Relaxed surfaces of Sr6Nb7O21 (R-3)

Miller indices refer to the conventional cell with roughly a = 15.1 Å, c = 7.0 Å. A slab's termination, or an adsorbate's site, needn't be the most stable one. Unless it was free, the lattice is the bulk crystal's, which may come from another functional.

A (21-31) slab (14 Nb, 42 O and 12 Sr atoms), relaxed in RPBE with the first 34 atoms held:
68
Lattice="9.0996 0 0 1.821 12.7381 0 0 0 21.6328" pbc="T T F"
O 5.22 1.723 6.594
O 2.049 3.747 6.597
O 7.238 5.695 6.592
O 3.638 7.255 6.552
O 9.134 9.134 6.55
O 5.463 10.997 6.559
O 1.868 12.493 6.59
Sr 2.736 0.915 6.739
Sr 4.565 4.511 6.72
Sr 9.971 6.248 6.718
Sr 2.673 10.026 6.73
Sr 8.203 11.904 6.723
Sr 6.389 8.135 6.83
Nb 9.093 0.012 8.533
Nb 5.476 1.832 8.539
Nb 1.799 3.636 8.542
O 5.435 6.324 8.511
O 8.227 7.263 8.5
O 1.819 8.178 8.534
O 4.51 9.118 8.489
O 7.309 10.064 8.505
O 10.025 10.908 8.541
O 4.536 0.009 8.561
O 7.252 0.853 8.597
O 0.951 1.798 8.614
O 3.643 2.739 8.568
O 6.333 3.654 8.602
O 9.126 4.593 8.591
O 2.731 5.458 8.551
Nb 7.28 5.458 8.551
Nb 3.662 7.281 8.56
Nb 9.085 9.085 8.563
Nb 5.468 10.905 8.569
O 3.641 11.827 8.551
O 5.455 1.814 10.622
O 1.821 3.653 10.623
O 7.293 5.432 10.625
O 3.598 7.28 10.62
O 9.148 9.113 10.621
O 5.451 10.95 10.623
O 1.821 12.717 10.618
Sr 8.18 2.749 10.744
Sr 2.738 0.904 10.804
Sr 4.571 4.612 10.774
Sr 9.969 6.401 10.795
Sr 2.768 9.979 10.815
Sr 8.176 11.772 10.79
O 4.546 0.004 12.623
O 7.28 0.902 12.618
O 0.908 1.82 12.609
Nb 5.461 1.823 12.573
O 3.638 2.741 12.63
O 6.374 3.639 12.607
Nb 1.811 3.664 12.574
O 9.094 4.552 12.617
O 2.722 5.47 12.62
Nb 7.252 5.517 12.557
Nb 3.677 7.305 12.56
O 1.824 8.19 12.618
Nb 9.063 9.075 12.562
Nb 5.49 10.864 12.563
O 10.021 10.911 12.628
O 3.647 11.831 12.621
Nb 1.829 12.723 12.57
O 5.432 6.326 12.692
O 8.232 7.261 12.697
O 4.511 9.124 12.697
O 7.311 10.057 12.688

A (21-31) slab with OH added as an adsorbate (1 H, 14 Nb, 43 O and 12 Sr atoms), relaxed in RPBE with the first 34 atoms held:
70
Lattice="9.0996 0 0 1.821 12.7381 0 0 0 21.6328" pbc="T T F"
O 5.22 1.723 6.594
O 2.049 3.747 6.597
O 7.238 5.695 6.592
O 3.638 7.255 6.552
O 9.134 9.134 6.55
O 5.463 10.997 6.559
O 1.868 12.493 6.59
Sr 2.736 0.915 6.739
Sr 4.565 4.511 6.72
Sr 9.971 6.248 6.718
Sr 2.673 10.026 6.73
Sr 8.203 11.904 6.723
Sr 6.389 8.135 6.83
Nb 9.093 0.012 8.533
Nb 5.476 1.832 8.539
Nb 1.799 3.636 8.542
O 5.435 6.324 8.511
O 8.227 7.263 8.5
O 1.819 8.178 8.534
O 4.51 9.118 8.489
O 7.309 10.064 8.505
O 10.025 10.908 8.541
O 4.536 0.009 8.561
O 7.252 0.853 8.597
O 0.951 1.798 8.614
O 3.643 2.739 8.568
O 6.333 3.654 8.602
O 9.126 4.593 8.591
O 2.731 5.458 8.551
Nb 7.28 5.458 8.551
Nb 3.662 7.281 8.56
Nb 9.085 9.085 8.563
Nb 5.468 10.905 8.569
O 3.641 11.827 8.551
O 5.435 1.807 10.622
O 1.831 3.663 10.618
O 7.316 5.467 10.62
O 3.596 7.296 10.617
O 9.15 9.094 10.618
O 5.434 10.926 10.622
O 1.824 12.701 10.612
Sr 2.813 0.931 10.809
Sr 8.12 2.718 10.757
Sr 4.581 4.518 10.792
Sr 9.981 6.401 10.773
Sr 2.76 9.98 10.79
Sr 8.162 11.851 10.8
O 6.38 3.648 12.543
Nb 7.253 5.53 12.537
Nb 5.49 10.85 12.549
O 7.284 0.898 12.602
O 0.908 1.818 12.575
O 3.629 2.747 12.629
Nb 1.802 3.661 12.556
O 9.102 4.546 12.611
O 2.722 5.474 12.607
Nb 3.674 7.295 12.551
O 1.826 8.189 12.613
Nb 9.066 9.085 12.554
O 10.023 10.906 12.61
O 3.642 11.833 12.624
Nb 1.847 12.717 12.554
O 6.368 12.725 12.579
O 5.431 6.324 12.671
O 8.232 7.25 12.72
O 4.514 9.13 12.719
O 7.314 10.05 12.662
Nb 5.474 1.812 12.792
O 5.469 1.842 14.75
H 4.846 2.368 15.272

A (21-31) slab with OH added as an adsorbate (1 H, 14 Nb, 43 O and 12 Sr atoms), relaxed in RPBE with the first 34 atoms held:
70
Lattice="9.0996 0 0 1.821 12.7381 0 0 0 21.6328" pbc="T T F"
O 9.097 4.545 6.548
O 2.72 5.463 6.546
O 5.432 6.321 6.504
O 8.233 7.257 6.497
O 1.824 8.186 6.541
O 4.51 9.122 6.502
O 7.31 10.058 6.51
O 10.023 10.911 6.547
O 4.544 0.007 6.56
O 7.278 0.899 6.56
O 0.91 1.816 6.577
Nb 5.465 1.822 6.603
O 3.636 2.734 6.553
O 6.372 3.633 6.563
Nb 1.807 3.665 6.6
Nb 7.253 5.503 6.616
Nb 3.662 7.301 6.612
Nb 9.078 9.073 6.611
Nb 5.487 10.869 6.612
O 3.645 11.834 6.551
Nb 1.829 12.716 6.606
Sr 2.739 0.912 8.481
O 5.46 1.819 8.547
O 1.819 3.658 8.544
O 7.309 5.4 8.544
Sr 9.948 6.392 8.541
O 3.564 7.265 8.547
O 9.177 9.111 8.547
Sr 8.167 11.765 8.541
O 1.823 12.717 8.55
Sr 8.182 2.726 8.614
Sr 4.575 4.61 8.553
Sr 2.793 9.983 8.553
O 5.433 10.976 8.55
O 3.644 2.737 10.436
O 3.609 11.81 10.447
O 4.539 0.009 10.483
O 2.712 5.464 10.529
O 1.843 8.171 10.515
O 10.013 10.912 10.52
O 7.261 0.882 10.579
O 0.955 1.786 10.605
O 6.331 3.638 10.6
O 9.132 4.584 10.629
O 5.422 6.304 10.561
Nb 3.672 7.264 10.595
Nb 9.105 9.08 10.632
Nb 5.443 10.934 10.623
Nb 5.472 1.789 10.721
Nb 1.82 3.623 10.68
Nb 7.281 5.441 10.695
O 8.258 7.257 10.684
O 4.518 9.12 10.718
Nb 10.873 12.731 10.721
O 7.291 10.036 10.816
Sr 2.649 0.92 12.443
Sr 4.608 4.491 12.441
Sr 1.014 6.39 12.4
Sr 2.73 10.018 12.42
Sr 6.279 8.066 12.517
O 5.101 1.83 12.576
O 2.134 3.698 12.571
O 7.096 5.646 12.599
O 3.583 7.187 12.598
O 9.436 9.11 12.58
O 5.301 11.225 12.555
O 2.02 12.481 12.584
Sr 7.88 11.286 12.94
O 6.986 9.547 14.39
H 7.618 9.136 14.999

A (21-31) slab with N added as an adsorbate (1 N, 14 Nb, 42 O and 12 Sr atoms), relaxed in RPBE with the first 34 atoms held:
69
Lattice="9.0996 0 0 1.821 12.7381 0 0 0 21.6328" pbc="T T F"
O 5.22 1.723 6.594
O 2.049 3.747 6.597
O 7.238 5.695 6.592
O 3.638 7.255 6.552
O 9.134 9.134 6.55
O 5.463 10.997 6.559
O 1.868 12.493 6.59
Sr 2.736 0.915 6.739
Sr 4.565 4.511 6.72
Sr 9.971 6.248 6.718
Sr 2.673 10.026 6.73
Sr 8.203 11.904 6.723
Sr 6.389 8.135 6.83
Nb 9.093 0.012 8.533
Nb 5.476 1.832 8.539
Nb 1.799 3.636 8.542
O 5.435 6.324 8.511
O 8.227 7.263 8.5
O 1.819 8.178 8.534
O 4.51 9.118 8.489
O 7.309 10.064 8.505
O 10.025 10.908 8.541
O 4.536 0.009 8.561
O 7.252 0.853 8.597
O 0.951 1.798 8.614
O 3.643 2.739 8.568
O 6.333 3.654 8.602
O 9.126 4.593 8.591
O 2.731 5.458 8.551
Nb 7.28 5.458 8.551
Nb 3.662 7.281 8.56
Nb 9.085 9.085 8.563
Nb 5.468 10.905 8.569
O 3.641 11.827 8.551
O 5.395 1.781 10.513
O 1.875 3.666 10.631
O 7.317 5.458 10.642
O 3.609 7.319 10.61
O 9.134 9.075 10.612
O 5.438 10.954 10.646
O 10.892 12.693 10.622
Sr 10.002 6.374 10.782
Sr 2.734 10.013 10.798
Sr 2.901 0.967 10.899
Sr 8.035 2.69 10.877
Sr 4.591 4.41 10.86
Sr 8.134 11.972 10.872
Nb 3.665 7.303 12.535
Nb 9.069 9.085 12.539
O 0.907 1.822 12.558
Nb 1.805 3.654 12.577
O 9.137 4.557 12.606
O 2.739 5.514 12.6
Nb 7.223 5.543 12.557
O 5.44 6.356 12.635
O 1.824 8.193 12.57
O 7.3 10.025 12.634
Nb 5.516 10.848 12.574
O 9.998 10.872 12.608
O 3.598 11.824 12.621
Nb 1.841 12.732 12.568
O 7.346 0.86 12.695
O 3.568 2.796 12.745
O 6.439 3.738 12.702
O 8.253 7.248 12.792
O 4.489 9.136 12.787
O 6.297 12.638 12.761
Nb 5.466 1.827 13.29
N 5.496 1.838 14.981

A (21-31) slab with N added as an adsorbate (1 N, 14 Nb, 42 O and 12 Sr atoms), relaxed in RPBE with the first 34 atoms held:
69
Lattice="9.0996 0 0 1.821 12.7381 0 0 0 21.6328" pbc="T T F"
O 5.22 1.723 6.594
O 2.049 3.747 6.597
O 7.238 5.695 6.592
O 3.638 7.255 6.552
O 9.134 9.134 6.55
O 5.463 10.997 6.559
O 1.868 12.493 6.59
Sr 2.736 0.915 6.739
Sr 4.565 4.511 6.72
Sr 9.971 6.248 6.718
Sr 2.673 10.026 6.73
Sr 8.203 11.904 6.723
Sr 6.389 8.135 6.83
Nb 9.093 0.012 8.533
Nb 5.476 1.832 8.539
Nb 1.799 3.636 8.542
O 5.435 6.324 8.511
O 8.227 7.263 8.5
O 1.819 8.178 8.534
O 4.51 9.118 8.489
O 7.309 10.064 8.505
O 10.025 10.908 8.541
O 4.536 0.009 8.561
O 7.252 0.853 8.597
O 0.951 1.798 8.614
O 3.643 2.739 8.568
O 6.333 3.654 8.602
O 9.126 4.593 8.591
O 2.731 5.458 8.551
Nb 7.28 5.458 8.551
Nb 3.662 7.281 8.56
Nb 9.085 9.085 8.563
Nb 5.468 10.905 8.569
O 3.641 11.827 8.551
O 3.435 6.997 10.547
O 5.561 11.149 10.536
O 5.522 1.829 10.642
O 1.842 3.704 10.639
O 7.297 5.415 10.625
O 9.13 9.1 10.621
Sr 2.557 10.081 10.611
O 1.899 12.697 10.631
Sr 8.221 2.739 10.734
Sr 4.524 4.708 10.747
Sr 0.972 6.418 10.8
Sr 2.813 0.723 10.949
Sr 7.965 11.73 10.93
O 4.605 8.948 11.437
Nb 7.262 5.529 12.542
O 7.423 0.945 12.619
O 1.051 1.737 12.645
Nb 5.472 1.869 12.589
O 3.707 2.808 12.598
Nb 1.864 3.721 12.58
O 9.116 4.492 12.601
O 5.467 6.339 12.637
Nb 3.825 7.56 12.642
O 1.872 8.275 12.589
Nb 9.067 9.07 12.575
O 9.948 10.929 12.61
O 3.677 11.549 12.647
Nb 1.829 12.712 12.581
O 6.459 3.684 12.716
O 8.323 7.197 12.699
Nb 5.203 10.19 12.73
O 4.716 0.193 12.797
O 2.7 5.433 12.768
O 7.239 9.92 12.759
N 4.515 8.876 13.911
